Crystal record: Ti2Ta5 (R-3m)

Ti2Ta5 was modelled from Ti2Mo5 (R-3m; itself a constructed crystal) by replacing Mo by Ta.

How was it computed?
r2SCAN: meta-GGA DFT (VASP), gave the structure
HSE06: hybrid DFT (VASP), at the r2SCAN geometry
PBEsol: plane-wave DFT (GPAW), relaxed for itself
MACE-MPA-0: machine-learned potential, relaxed for itself

Computing times, on virtual CPUs of a shared Intel Xeon server
Method | k-points | One run
r2SCAN (VASP) | 10×10×10 | not given
r2SCAN (GPAW) | 10×10×10 | 15 min on 8 CPUs
PBEsol (GPAW) | 10×10×10 | 3.9 min on 8 CPUs
MS0 (VASP) | 10×10×10 | not given
LAK (VASP) | 10×10×10 | not given
HSE06 (VASP) | 8×8×8 | not given
MACE-MPA-0 | n/a | under 1 s on 1 CPU
One run is the wall time to compute the 7-atom cell from scratch, at fixed geometry with those k-points, plus any analysis of its bands, orbitals and charges, which differs between methods. HSE06 (VASP) takes its exact exchange from every second k-point along each axis.

HSE06 tends to make a metal's bands too wide and its moments too large, so a GGA is often nearer to measurement. The density of states is a broadened average over interpolated bands, and can be 20% or more from the value at the Fermi level itself.

What does the calculation predict?
Formation energy (eV/atom): r2SCAN gives 0.059, PBEsol gives 0.050, MACE-MPA-0 gives 0.048
Volume per atom (Å³): r2SCAN gives 17.80, PBEsol gives 17.32, MACE-MPA-0 gives 17.86
Bulk modulus (GPa): MACE-MPA-0 gives 155
Density of states at E_F (states/eV per atom): r2SCAN gives 1.59, HSE06 gives 1.06, PBEsol gives 1.65

It has no band gap in r2SCAN, and the states at the Fermi level are mainly Ta d and Ti d. It has none in HSE06 either.

What is known of its stability?
At 0 K, MACE-MPA-0 finds no imaginary vibration in a supercell of 56 atoms. In r2SCAN it is unstable against its elements.

Where are the atoms?
{"space_group": "R-3m (No. 166, hexagonal axes)", "abc_angstrom": [4.651, 4.651, 19.954], "angles": [90, 90, 120], "sites": [["Ti", "6c", 0, 0, 0.43], ["Ta", "3a", 0, 0, 0], ["Ta", "6c", 0, 0, 0.1455], ["Ta", "6c", 0, 0, 0.2879]]}